Relaxed point defects in MgSnAu2O4 (Pnnm)

Each is one defect in a periodic cell, named by the atoms that it adds and removes. Nearby atoms may have rearranged, and its site needn't be the most stable one. Unless it was free, the lattice is the bulk crystal's, which may come from another functional.

Mg in place of one O atom (Au24Mg13O47Sn12, charge +2), relaxed in r2SCAN:
96
Lattice="0 -10.9374 0 0 -5.4687 9.5428 -12.3172 0 0" pbc="T T T"
Sn -6.229 -10.866 -0.001
O -7.243 -9.133 0.002
O -5.159 -7.249 0
Sn -6.135 -5.459 0.001
O -7.133 -3.673 0
Au -9.175 -3.623 0.001
O -5.239 -1.742 -0.001
O -7.176 -11.828 1.636
O -5.12 -10.018 1.602
O -0.938 -9.937 1.605
Sn -12.175 -8.172 1.584
Mg -6.21 -8.197 1.564
O -11.309 -6.309 1.607
Au -9.27 -6.305 1.603
O -7.206 -6.333 1.588
O -5.092 -4.56 1.586
Au -3.02 -4.554 1.593
O -0.976 -4.524 1.588
Sn -12.314 -2.746 1.602
Mg -6.148 -2.719 1.596
O -11.272 -0.975 1.651
Au -9.196 -11.968 1.827
Au -3.059 -9.853 1.769
O -1.003 -7.324 3.144
O -5.152 -12.713 3.193
Au -3.113 -12.722 3.175
Mg -12.292 -10.918 3.198
Sn -6.123 -10.917 3.201
O -11.222 -9.093 3.208
Au -9.151 -9.125 3.186
O -7.122 -9.134 3.197
O -5.155 -7.242 3.166
Au -3.1 -7.243 3.165
Sn -6.135 -5.457 3.174
Mg -0.003 -5.452 3.19
Au -9.167 -3.671 3.204
O -7.124 -3.669 3.186
O -11.25 -3.605 3.185
O -1.034 -1.819 3.163
Au -9.271 -6.375 4.724
Au -3.01 -4.528 4.741
Sn -12.309 -13.652 4.768
Mg -6.133 -13.654 4.778
O -11.318 -11.869 4.775
Au -9.271 -11.852 4.813
O -7.195 -11.811 4.784
O -5.078 -10.032 4.785
Au -3.006 -10.003 4.797
O -0.961 -9.978 4.768
Sn -12.308 -8.184 4.766
Mg -6.131 -8.184 4.765
O -11.322 -6.399 4.76
O -7.193 -6.34 4.759
O -5.082 -4.56 4.758
O -0.966 -4.506 4.766
O -11.229 -14.559 6.329
Mg 0.001 -10.921 6.347
Au -9.17 -9.152 6.335
O -5.155 -7.245 6.349
Mg -12.298 -5.453 6.336
Sn -6.127 -5.449 6.34
O -1.005 -12.788 6.389
O -5.153 -12.713 6.377
Au -3.1 -12.712 6.373
Sn -6.132 -10.927 6.367
O -11.254 -9.08 6.352
O -7.124 -9.142 6.356
Au -3.116 -7.258 6.357
O -1.037 -7.293 6.368
O -7.127 -3.665 6.35
Au -9.159 -3.647 6.365
Au -9.2 -6.512 7.703
Au -3.061 -15.328 7.769
O -0.944 -15.408 7.929
Sn -12.183 -13.641 7.95
O -11.298 -11.786 7.929
Au -9.258 -11.78 7.931
Au -3.022 -10.028 7.949
O -0.976 -9.998 7.949
Mg -6.149 -8.189 7.945
Sn -0.001 -8.218 7.932
O -11.279 -6.45 7.88
O -7.177 -6.359 7.907
O -5.12 -4.549 7.937
Mg -6.208 -13.667 7.98
O -7.201 -11.804 7.954
O -5.093 -10.031 7.957
Mg -1.475 -16.38 9.541
Au -9.883 -14.098 9.536
Au -3.09 -12.767 9.539
O -0.973 -12.829 9.538
Mg -0.001 -10.916 9.539
O -11.259 -9.039 9.54
Au -3.227 -7.429 9.539
O -1.099 -7.38 9.539
Mg -10.735 -5.561 9.533

Mg in place of one Au atom (Au23Mg13O48Sn12, charge +1), relaxed in r2SCAN:
96
Lattice="0 -10.9374 0 0 -5.4687 9.5428 -12.3172 0 0" pbc="T T T"
O -7.244 -9.167 0
O -11.177 -9.071 0
Mg -9.192 -9.111 0.002
O -5.196 -7.272 0.001
Sn -6.152 -5.47 0
Mg 0 -5.467 0.001
O -7.14 -3.683 0
O -11.255 -3.613 0.001
O -5.199 -1.774 0.001
O -1.051 -1.848 0
Au -9.292 -11.818 1.565
O -7.231 -11.812 1.589
O -5.119 -10.045 1.586
Au -3.025 -10.016 1.583
O -0.966 -9.995 1.58
Sn -12.312 -8.209 1.579
Mg -6.165 -8.21 1.58
O -11.323 -6.418 1.584
Au -9.287 -6.427 1.565
O -7.221 -6.361 1.585
O -5.109 -4.588 1.59
Au -3.02 -4.554 1.59
O -0.965 -4.528 1.591
Mg -6.156 -2.733 1.586
Sn -0.001 -2.73 1.588
O -11.326 -0.932 1.584
Au -9.187 -9.133 3.139
Au -3.134 -12.751 3.175
O -5.19 -12.728 3.176
Sn -6.156 -10.936 3.181
Mg -0.004 -10.936 3.18
O -11.253 -9.091 3.173
O -7.152 -9.149 3.172
O -5.191 -7.265 3.178
Au -3.134 -7.288 3.175
O -1.044 -7.323 3.17
Sn -6.157 -5.471 3.181
Mg 0 -5.469 3.18
O -7.142 -3.679 3.178
O -11.254 -3.61 3.18
Au -9.183 -3.648 3.174
O -1.045 -1.845 3.177
Sn -0.002 -13.668 4.773
O -11.332 -11.881 4.773
Au -9.29 -11.861 4.769
O -7.218 -11.822 4.771
O -5.113 -10.05 4.769
Au -3.024 -10.018 4.767
O -0.969 -9.994 4.768
Mg -6.159 -8.203 4.772
Sn -0.002 -8.202 4.768
O -11.336 -6.413 4.77
Au -9.292 -6.393 4.768
O -7.217 -6.352 4.773
O -5.113 -4.582 4.774
Au -3.024 -4.549 4.772
O -0.968 -4.523 4.772
Mg -6.155 -2.734 4.771
O -11.252 -14.557 6.37
Au -9.186 -14.593 6.397
Au -3.132 -12.757 6.364
O -1.041 -12.789 6.371
O -5.189 -12.733 6.366
Sn -6.156 -10.941 6.362
Mg 0 -10.939 6.362
O -7.146 -9.155 6.365
O -11.258 -9.087 6.363
Au -9.187 -9.142 6.365
O -5.192 -7.262 6.366
Au -3.136 -7.288 6.361
O -1.048 -7.319 6.363
Sn -6.158 -5.469 6.363
Mg -0.004 -5.47 6.36
O -7.151 -3.678 6.37
Au -3.025 -15.487 7.953
O -0.966 -15.464 7.958
Sn -12.31 -13.678 7.964
Mg -6.164 -13.679 7.964
O -11.316 -11.891 7.961
Au -9.283 -11.91 7.975
O -7.223 -11.835 7.959
O -5.109 -10.057 7.952
Au -3.02 -10.025 7.951
O -0.964 -10.001 7.953
Mg -6.157 -8.202 7.956
Sn -0.003 -8.202 7.954
O -11.331 -6.406 7.957
Au -9.293 -6.362 7.969
O -7.228 -6.347 7.953
O -5.118 -4.576 7.955
Sn -6.173 -16.385 9.541
Mg -0.001 -16.399 9.541
Au -3.137 -12.761 9.54
O -1.044 -12.79 9.541
Au -9.183 -9.127 9.541
Au -3.142 -7.277 9.541

Au in place of one O atom (Au25Mg12O47Sn12, charge +1), loosely relaxed in r2SCAN:
96
Lattice="0 -10.9374 0 0 -5.4687 9.5428 -12.3172 0 0" pbc="T T T"
O -1.03 -7.362 0
Au -3.12 -7.298 0.002
O -5.209 -7.24 0.005
Sn -6.123 -5.385 0.001
Au -9.188 -3.665 0.005
O -7.138 -3.629 0.001
O -5.306 -1.629 0.004
Au -8.001 -8.169 0.164
O -5.199 -9.993 1.526
Au -3.085 -10.015 1.555
O -1.019 -10.045 1.617
Sn -12.281 -8.283 1.57
O -11.298 -6.468 1.592
O -7.146 -6.235 1.639
O -0.96 -4.608 1.586
O -5.072 -4.501 1.582
Au -3 -4.542 1.576
Sn -0.037 -2.802 1.588
Mg -6.14 -2.649 1.585
O -11.381 -1.016 1.603
O -7.281 -11.845 1.738
Au -9.263 -6.282 1.691
Mg -5.871 -8.098 1.758
Au -9.345 -1.095 1.83
O -5.153 -12.663 3.183
Au -3.114 -12.743 3.185
Mg -0.021 -10.999 3.18
Sn -6.134 -10.878 3.181
O -11.217 -9.161 3.16
Au -9.135 -9.106 3.151
O -7.081 -9.057 3.197
O -0.991 -7.384 3.167
Au -3.048 -7.248 3.21
Mg -12.298 -5.535 3.178
Sn -6.092 -5.352 3.213
O -11.247 -3.679 3.171
Au -9.167 -3.665 3.204
O -7.114 -3.599 3.191
O -1.044 -1.919 3.202
O -5.09 -7.128 3.276
Au -9.266 -6.372 4.73
O -7.185 -6.271 4.746
Mg -6.142 -13.586 4.76
O -11.301 -11.943 4.768
Au -9.26 -11.853 4.8
O -7.187 -11.749 4.79
O -0.939 -10.057 4.769
O -5.067 -9.969 4.751
Au -2.986 -10.01 4.751
Sn -12.268 -8.273 4.757
Mg -6.135 -8.116 4.796
O -11.31 -6.47 4.768
O -0.947 -4.585 4.763
O -5.075 -4.485 4.809
Au -2.993 -4.528 4.798
Sn -12.277 -2.801 4.774
Au -3.066 -12.73 6.344
O -5.111 -12.621 6.298
Sn -6.102 -10.841 6.338
Au -9.168 -9.203 6.316
O -7.119 -9.088 6.348
O -1.043 -7.399 6.328
Au -3.111 -7.282 6.35
Au -9.162 -14.578 6.391
O -7.112 -14.534 6.362
O -1.002 -12.847 6.363
Mg -12.29 -11.01 6.359
O -11.244 -9.165 6.361
O -5.147 -7.195 6.362
Mg -0.022 -5.538 6.351
Sn -6.147 -5.415 6.365
O -11.238 -3.694 6.374
Au -9.327 -6.701 7.677
Mg -5.965 -13.563 7.821
O -7.265 -6.437 7.785
Au -9.26 -11.845 7.911
O -7.16 -11.726 7.921
O -0.959 -10.09 7.948
Sn -0.044 -8.283 7.945
O -11.367 -6.516 7.916
O -1.029 -4.59 7.916
O -5.225 -15.451 8.018
Au -3.102 -15.492 7.981
Sn -12.304 -13.755 7.962
O -11.298 -11.953 7.953
O -5.074 -9.98 7.96
Au -3.001 -10.026 7.96
Mg -6.122 -8.132 7.958
Au -9.272 -15.715 9.382
Sn -6.492 -16.318 9.536
O -11.314 -14.66 9.529
Mg -12.283 -11.009 9.541
O -11.27 -9.133 9.541
O -1.107 -7.39 9.536
Au -3.233 -7.206 9.541
Mg -0.09 -5.526 9.539

Au in place of one O atom (Au25Mg12O47Sn12, charge -1), loosely relaxed in r2SCAN:
96
Lattice="0 -10.9374 0 0 -5.4687 9.5428 -12.3172 0 0" pbc="T T T"
O -5.14 -7.21 0.001
Au -3.095 -7.249 0.029
O -5.217 -1.809 0.001
Au -3.176 -1.842 0.042
O -1.038 -7.309 0.061
Mg -0.021 -5.472 0.077
O -11.291 -3.62 0.074
O -1.101 -1.888 0.073
Mg -0.115 -0.078 0.11
Au -10.395 -9.085 0.237
O -7.243 -6.371 1.539
Au -9.343 -11.791 1.579
O -7.265 -11.81 1.562
O -5.118 -10.079 1.624
Mg -6.166 -8.21 1.555
Au -9.327 -6.394 1.601
O -5.147 -4.578 1.558
Au -3.07 -4.553 1.603
O -1.03 -4.537 1.646
Mg -6.187 -2.729 1.559
Au -3.05 -10.052 1.664
O -1.019 -10.025 1.686
Sn -12.299 -8.214 1.683
O -11.362 -6.314 1.7
Sn -0.06 -2.75 1.662
O -11.388 -0.958 1.665
Au -9.226 -3.638 2.888
O -7.189 -9.14 3.145
O -5.217 -7.273 3.141
Sn -6.203 -5.486 3.137
O -7.172 -3.682 3.09
O -5.237 -12.731 3.157
Au -3.183 -12.749 3.21
Sn -6.216 -10.937 3.161
Au -9.231 -9.142 3.215
Au -3.157 -7.298 3.186
O -1.064 -7.339 3.239
O -11.305 -3.615 3.194
O -1.099 -12.791 3.253
Mg -0.044 -10.938 3.272
Mg -0.03 -5.47 3.256
O -11.289 -9.135 3.382
O -5.154 -10.031 4.736
Mg -6.193 -8.2 4.733
O -7.217 -6.361 4.75
O -5.111 -4.605 4.67
Au -3.05 -4.574 4.731
Mg -6.154 -2.736 4.747
O -11.39 -11.874 4.831
Au -9.336 -11.826 4.807
O -7.241 -11.812 4.765
Au -3.074 -10.005 4.795
Au -9.309 -6.434 4.819
O -1.021 -4.554 4.797
Sn -0.057 -13.677 4.85
O -1.031 -9.99 4.868
Sn -0.038 -8.203 4.867
O -11.368 -6.418 4.858
Au -9.267 -3.652 5.468
O -5.14 -12.667 6.319
Sn -6.168 -10.917 6.338
O -7.165 -9.133 6.335
O -5.185 -7.295 6.317
Sn -6.097 -5.479 6.332
O -11.434 -14.572 6.401
Au -3.109 -12.707 6.39
Mg -0.038 -10.939 6.433
O -11.288 -9.101 6.445
Au -9.211 -9.137 6.391
Au -3.143 -7.296 6.377
O -1.073 -7.311 6.446
O -6.901 -3.664 6.367
O -1.064 -12.756 6.464
Mg -0.025 -5.456 6.451
Au -8.608 -14.609 7.941
Mg -5.934 -13.673 7.944
O -7.183 -11.802 7.926
O -5.124 -10.013 7.929
Mg -6.174 -8.193 7.925
O -7.18 -6.37 7.92
O -5.006 -4.653 7.947
Au -2.959 -15.509 8.032
Sn -12.236 -13.665 8.032
O -11.34 -11.809 8.01
Au -9.283 -11.791 7.971
Au -3.048 -9.993 7.974
O -1.004 -9.996 8.027
Sn -0.021 -8.221 8.025
O -11.376 -6.446 8.044
Au -9.302 -6.435 7.978
O -0.932 -15.466 8.118
O -7.003 -14.606 9.529
Sn -6.171 -10.926 9.512
Au -9.214 -9.119 9.524
O -7.168 -9.139 9.505
Sn -6.147 -5.464 9.525

Au in place of one Mg atom (Au25Mg11O48Sn12, charge -1), loosely relaxed in r2SCAN:
96
Lattice="0 -10.9374 0 0 -5.4687 9.5428 -12.3172 0 0" pbc="T T T"
O -7.088 -9.154 0
Au -9.115 -8.964 0.004
O -11.167 -8.706 0.007
O -5.21 -7.247 0
Sn -6.195 -5.467 0
Mg -0.018 -5.469 0
O -7.148 -3.666 0
O -11.275 -3.607 0
Au -9.202 -3.642 0.002
O -5.172 -1.803 0.002
Sn -6.121 -0.004 0.002
O -7.166 -11.83 1.588
O -5.092 -10.058 1.596
Au -3.005 -10.007 1.605
Mg -6.154 -8.205 1.591
Sn -0.042 -8.187 1.6
O -11.382 -6.375 1.613
Au -9.334 -6.364 1.601
O -7.238 -6.354 1.591
O -5.135 -4.587 1.589
Au -3.049 -4.552 1.589
O -1.007 -4.539 1.591
Mg -6.156 -2.739 1.593
Sn -0.043 -2.741 1.597
O -0.992 -9.941 1.721
Au -9.209 -1.022 1.783
O -11.239 -12.042 1.977
Au -3.156 -12.76 3.191
O -5.202 -12.742 3.197
Sn -6.15 -10.938 3.184
Mg -0.043 -10.922 3.216
O -7.137 -9.154 3.171
O -11.262 -9.072 3.19
Au -9.191 -9.121 3.179
O -5.208 -7.26 3.178
Au -3.155 -7.279 3.189
O -1.082 -7.297 3.205
Sn -6.183 -5.471 3.179
Mg -0.037 -5.465 3.175
O -11.297 -3.662 3.2
Au -9.217 -3.694 3.199
O -7.155 -3.681 3.184
O -1.092 -1.858 3.196
O -11.364 -6.404 4.717
Au -9.315 -6.386 4.728
Sn -0.005 -13.667 4.768
O -11.363 -11.874 4.818
Au -9.314 -11.857 4.811
O -7.223 -11.821 4.771
O -5.125 -10.052 4.779
Au -3.042 -10.01 4.774
O -1.001 -9.983 4.79
Mg -6.184 -8.206 4.767
Sn -0.003 -8.199 4.772
O -7.222 -6.352 4.772
O -5.124 -4.58 4.763
Au -3.041 -4.54 4.761
O -1 -4.514 4.75
Mg -6.186 -2.737 4.775
O -1.081 -12.768 6.336
Au -3.155 -12.747 6.347
Au -9.215 -9.166 6.347
O -11.297 -9.137 6.341
O -5.201 -7.273 6.343
Au -3.156 -7.293 6.343
O -1.093 -7.329 6.342
Mg -0.044 -5.455 6.321
O -11.263 -14.541 6.352
O -5.21 -12.729 6.364
Sn -6.183 -10.939 6.365
Mg -0.037 -10.937 6.362
O -7.154 -9.15 6.359
Sn -6.148 -5.469 6.356
Au -9.192 -3.652 6.367
O -7.137 -3.687 6.372
O -11.232 -6.591 7.543
Au -9.197 -6.501 7.749
O -0.99 -15.411 7.821
Au -3.005 -15.477 7.933
Sn -0.037 -13.657 7.945
O -11.383 -11.844 7.929
Au -9.335 -11.83 7.939
O -1.007 -10.014 7.949
Sn -0.045 -8.218 7.941
O -5.093 -4.588 7.947
Mg -6.155 -13.673 7.952
O -7.24 -11.821 7.952
O -5.134 -10.055 7.954
Au -3.051 -10.023 7.951
Mg -6.153 -8.208 7.95
O -7.158 -6.363 7.954
O -1.096 -12.767 9.541
Au -3.161 -12.737 9.539
O -1.071 -7.434 9.538
Au -3.12 -7.3 9.54
Au -11.182 -5.556 9.512

Au in place of one Sn atom (Au25Mg12O48Sn11, charge -1), loosely relaxed in r2SCAN:
96
Lattice="0 -10.9374 0 0 -5.4687 9.5428 -12.3172 0 0" pbc="T T T"
Sn -6.121 -10.934 0.005
O -7.063 -9.134 0.004
Au -3.084 -7.304 0.019
O -5.15 -7.244 0.01
Sn -6.153 -5.47 0.002
Mg -0.005 -5.504 0.021
Au -9.183 -3.665 0.006
O -11.263 -3.641 0.013
O -5.17 -1.798 0.004
Au -3.115 -1.812 0.007
O -1.037 -1.848 0.005
O -0.945 -10.008 1.542
O -7.199 -11.819 1.581
O -5.08 -10.053 1.607
Au -2.982 -9.988 1.58
Mg -6.16 -8.202 1.59
Au -0.001 -8.202 1.59
O -11.375 -6.397 1.637
Au -9.339 -6.413 1.59
O -7.24 -6.351 1.571
O -5.121 -4.585 1.598
Au -3.035 -4.551 1.591
O -0.989 -4.52 1.587
Mg -6.16 -2.733 1.589
Sn -0.001 -2.733 1.589
O -11.331 -0.946 1.593
Au -9.285 -0.911 1.588
O -5.19 -12.727 3.181
Au -3.136 -12.733 3.17
Mg -12.313 -10.9 3.159
Sn -6.167 -10.934 3.176
O -7.17 -9.16 3.169
O -11.312 -9.05 3.2
Au -9.236 -9.098 3.153
O -5.258 -7.27 3.175
Sn -6.2 -5.469 3.175
Mg -0.073 -5.481 3.214
Au -9.205 -3.653 3.167
O -7.15 -3.668 3.175
O -11.284 -3.618 3.175
O -1.056 -1.826 3.167
Au -3.223 -7.221 3.311
O -1.24 -7.085 3.539
Sn -0.006 -13.645 4.765
O -11.344 -11.854 4.751
Au -9.296 -11.844 4.762
O -7.21 -11.827 4.773
O -5.128 -10.044 4.767
Au -3.04 -10.023 4.759
O -0.996 -10.004 4.768
Mg -6.204 -8.205 4.767
Sn -0.086 -8.163 4.772
O -11.347 -6.4 4.799
Au -9.315 -6.384 4.788
O -7.234 -6.344 4.782
O -5.128 -4.586 4.757
Au -3.044 -4.508 4.778
O -1.001 -4.469 4.795
Mg -6.154 -2.733 4.77
O -11.295 -9.094 6.341
Au -9.214 -9.134 6.346
O -11.241 -3.612 6.281
Au -9.166 -3.641 6.311
O -1.025 -12.778 6.382
O -5.165 -12.718 6.358
Au -3.105 -12.738 6.374
Sn -6.16 -10.936 6.361
Mg -0.002 -10.936 6.361
O -7.155 -9.155 6.363
O -5.208 -7.269 6.354
Au -3.152 -7.292 6.408
O -1.078 -7.323 6.442
Sn -6.16 -5.468 6.361
Mg -0.001 -5.467 6.361
O -7.111 -3.666 6.366
O -0.973 -15.473 7.924
Sn -12.233 -13.709 7.95
O -5.11 -10.045 7.949
O -11.317 -6.467 7.928
Au -9.273 -6.428 7.945
O -5.086 -4.59 7.94
Au -3.005 -4.552 7.932
Mg -6.117 -13.667 7.954
O -11.325 -11.868 7.955
Au -9.281 -11.848 7.958
O -7.194 -11.829 7.954
Au -3.024 -10.026 7.958
O -0.977 -10.018 7.971
Sn -12.313 -8.228 7.958
Mg -6.165 -8.202 7.951
O -7.19 -6.349 7.964
O -11.08 -14.788 9.184
Au -9.097 -14.648 9.406
O -1.008 -12.823 9.523
O -7.129 -9.145 9.54
Mg -12.247 -5.455 9.508

Au in place of one Sn atom (Au25Mg12O48Sn11, charge -2, atomic moments summing to 0.9 μB), relaxed in r2SCAN:
96
Lattice="0 -10.9374 0 0 -5.4687 9.5428 -12.3172 0 0" pbc="T T T"
Sn -6.127 -10.933 0.004
O -7.082 -9.143 0.008
O -5.197 -7.249 0.008
Sn -6.176 -5.469 0.001
Mg -0.028 -5.504 0.008
Au -9.193 -3.656 0.002
O -11.27 -3.627 0.009
O -5.176 -1.797 0
Au -3.118 -1.815 0.005
O -1.041 -1.842 0.005
O -7.19 -11.819 1.587
O -5.079 -10.051 1.596
O -0.96 -10.076 1.571
Au -2.976 -10.019 1.582
Mg -6.16 -8.201 1.59
Au -0.001 -8.201 1.59
Au -9.344 -6.392 1.585
O -11.36 -6.326 1.607
O -7.241 -6.35 1.582
O -5.131 -4.582 1.592
Au -3.043 -4.551 1.588
O -1.003 -4.506 1.587
Mg -6.16 -2.732 1.59
Sn -0.001 -2.732 1.589
O -11.317 -0.957 1.592
Au -9.277 -0.919 1.591
Au -3.126 -12.752 3.174
O -5.184 -12.732 3.181
Mg -12.292 -10.897 3.171
Sn -6.144 -10.932 3.176
O -7.123 -9.152 3.171
O -5.237 -7.259 3.171
Sn -6.193 -5.469 3.176
Mg -0.053 -5.496 3.191
Au -9.203 -3.658 3.17
O -7.144 -3.668 3.179
O -11.28 -3.621 3.174
O -1.049 -1.837 3.17
Au -9.179 -9.14 3.25
Au -3.196 -7.235 3.307
O -11.2 -9.178 3.389
O -1.212 -7.114 3.527
Mg -6.158 -13.67 4.773
Sn -0.004 -13.659 4.766
O -11.336 -11.881 4.763
Au -9.29 -11.867 4.766
O -7.198 -11.824 4.767
O -5.114 -10.048 4.776
Au -3.028 -10.031 4.774
O -0.996 -10.011 4.79
Mg -6.177 -8.203 4.767
Sn -0.034 -8.186 4.756
O -11.333 -6.391 4.801
Au -9.305 -6.381 4.785
O -7.221 -6.348 4.782
O -5.127 -4.582 4.761
Au -3.038 -4.523 4.774
O -0.995 -4.488 4.781
O -1.039 -12.78 6.342
Au -9.186 -3.65 6.324
O -11.26 -3.615 6.302
O -5.182 -12.723 6.361
Au -3.117 -12.747 6.353
Sn -6.16 -10.935 6.362
Mg -0.002 -10.935 6.361
O -11.282 -9.09 6.38
Au -9.204 -9.128 6.368
O -7.139 -9.147 6.361
O -5.196 -7.262 6.357
Au -3.133 -7.29 6.394
O -1.058 -7.318 6.421
Sn -6.159 -5.467 6.36
Mg -0.001 -5.466 6.361
O -7.123 -3.671 6.364
O -11.324 -11.858 7.932
Au -9.292 -11.848 7.942
O -7.207 -11.822 7.946
Mg -6.161 -8.201 7.949
O -11.322 -6.446 7.941
Au -9.28 -6.42 7.947
O -5.1 -4.584 7.94
Au -3.016 -4.561 7.935
O -0.987 -4.542 7.921
Sn -12.286 -13.684 7.965
Mg -6.144 -13.667 7.955
O -5.121 -10.046 7.955
Au -3.03 -10.007 7.953
O -0.985 -9.989 7.958
Sn -12.316 -8.211 7.958
O -7.191 -6.351 7.961
O -11.107 -14.757 9.195
O -1.12 -12.692 9.333
Au -9.123 -14.644 9.414
Mg -12.266 -16.375 9.53
Au -3.142 -12.734 9.468
O -7.136 -9.137 9.541

Sn in place of one O atom (Au24Mg12O47Sn13, charge +2), loosely relaxed in r2SCAN:
96
Lattice="0 -10.9374 0 0 -5.4687 9.5428 -12.3172 0 0" pbc="T T T"
O -5.065 -7.175 0.044
Mg -0.032 -5.558 0.034
Sn -6.083 -5.405 0
O -11.28 -3.691 0.029
Au -9.208 -3.664 0.017
O -1.146 -2.029 0.038
Au -3.228 -1.873 0.017
Mg -0.329 -0.207 0.043
O -0.983 -7.437 0.053
Au -3.034 -7.29 0.053
Au -10.454 -9.641 0.178
O -7.308 -11.742 1.567
O -1.001 -10.062 1.621
O -5.142 -10.031 1.582
Au -3.056 -10.039 1.61
Sn -12.257 -8.292 1.647
Mg -6.068 -8.154 1.595
O -11.292 -6.459 1.639
Au -9.255 -6.391 1.603
O -7.182 -6.32 1.571
Au -3.032 -4.568 1.617
O -0.983 -4.645 1.63
O -5.114 -4.507 1.602
Sn -0.042 -2.852 1.632
Mg -6.214 -2.682 1.578
O -11.414 -1.043 1.62
Au -9.373 -0.922 1.59
O -5.239 -12.682 3.147
O -7.168 -9.093 3.144
Mg -0.059 -11.016 3.224
Sn -6.203 -10.894 3.166
Au -9.206 -9.148 3.183
O -1.036 -7.396 3.186
Au -3.122 -7.295 3.186
O -5.177 -7.216 3.194
Mg -0.011 -5.55 3.221
Sn -6.148 -5.424 3.178
O -11.266 -3.694 3.213
Au -9.204 -3.682 3.194
O -7.172 -3.65 3.174
O -1.09 -1.941 3.21
Au -3.179 -1.831 3.177
O -11.271 -9.187 3.287
Mg -6.153 -13.628 4.744
Au -9.328 -11.875 4.737
O -11.366 -11.948 4.788
O -7.258 -11.786 4.768
O -1.019 -10.061 4.808
O -5.153 -10.014 4.754
Au -3.07 -10.034 4.773
Sn -0.053 -8.262 4.807
Mg -6.157 -8.159 4.754
O -11.345 -6.479 4.806
Au -9.31 -6.377 4.756
O -7.24 -6.308 4.75
Au -3.033 -4.573 4.781
O -0.984 -4.609 4.803
O -5.118 -4.544 4.763
Sn -0.025 -2.814 4.795
Au -3.1 -12.764 6.341
O -5.141 -12.666 6.283
Sn -6.174 -10.902 6.35
O -7.163 -9.085 6.336
Au -9.187 -8.908 6.253
Sn -6.174 -5.436 6.344
O -11.226 -3.703 6.345
Au -9.146 -3.662 6.327
O -7.104 -14.554 6.366
O -1.041 -12.912 6.403
Mg -0.095 -11.031 6.383
O -11.265 -9.098 6.373
O -1.085 -7.378 6.395
Au -3.17 -7.291 6.373
O -5.226 -7.226 6.365
Mg -0.014 -5.547 6.384
Au -9.508 -11.184 7.525
Mg -5.781 -13.628 7.935
O -5.129 -9.98 7.918
Au -3.049 -10.019 7.936
Mg -6.201 -8.15 7.945
O -7.292 -6.264 7.948
O -5.084 -4.607 7.931
Sn -12.264 -13.779 7.984
O -11.427 -11.941 7.989
O -7.092 -11.878 8.002
O -1.002 -10.073 7.97
Sn -0.038 -8.296 7.977
O -11.407 -6.493 8.017
Au -9.368 -6.357 8.008
Au -3.009 -4.595 7.953
O -0.963 -4.604 7.992
Sn -8.65 -13.357 8.815
Sn -6.205 -16.34 9.529
O -7.03 -14.46 9.471
O -7.171 -9.13 9.529
O -5.272 -7.211 9.536
